Relaxed structures: Ba2SnBi2

In Ba2SnBi2, every Bi atom was replaced by P, As or Sb. Each began in the structure of Ba2SnBi2, and the atoms and the lattice relaxed within its symmetry.

Ba2SnBi2 (Immm), relaxed in PBEsol (GPAW):
{"group": "Immm", "cell": {"a": 4.857, "b": 7.394, "c": 10.251}, "sites": [["Ba", "4i", 0, 0, 0.2832], ["Bi", "4g", 0, 0.2877, 0], ["Sn", "2b", 0, 0.5, 0.5]]}

Ba2SnP2 (Immm), unstable to distortion according to a learned potential, relaxed in PBEsol (GPAW):
{"group": "Immm", "cell": {"a": 4.604, "b": 6.143, "c": 9.736}, "sites": [["Ba", "4i", 0, 0, 0.2889], ["P", "4g", 0, 0.3145, 0], ["Sn", "2b", 0, 0.5, 0.5]]}

Ba2SnAs2 (Immm), relaxed in PBEsol (GPAW):
{"group": "Immm", "cell": {"a": 4.675, "b": 6.462, "c": 9.833}, "sites": [["As", "4g", 0, 0.3001, 0], ["Ba", "4i", 0, 0, 0.2883], ["Sn", "2b", 0, 0.5, 0.5]]}

Ba2SnSb2 (Immm), relaxed in PBEsol (GPAW):
{"group": "Immm", "cell": {"a": 4.818, "b": 7.079, "c": 10.142}, "sites": [["Ba", "4i", 0, 0, 0.2844], ["Sb", "4g", 0, 0.2913, 0], ["Sn", "2b", 0, 0.5, 0.5]]}

Ba2SnSb2 (Immm), held on the lattice of Ba2SnBi2, relaxed in r2SCAN (VASP):
{"group": "Immm", "cell": {"a": 4.888, "b": 7.565, "c": 10.382}, "sites": [["Ba", "4i", 0, 0, 0.2819], ["Sb", "4g", 0, 0.2976, 0], ["Sn", "2b", 0, 0.5, 0.5]]}

Ba2SnSb2 (Immm), held on the lattice of Ba2SnBi2, relaxed in PBEsol (GPAW):
{"group": "Immm", "cell": {"a": 4.857, "b": 7.393, "c": 10.25}, "sites": [["Ba", "4i", 0, 0, 0.2834], ["Sb", "4g", 0, 0.2949, 0], ["Sn", "2b", 0, 0.5, 0.5]]}
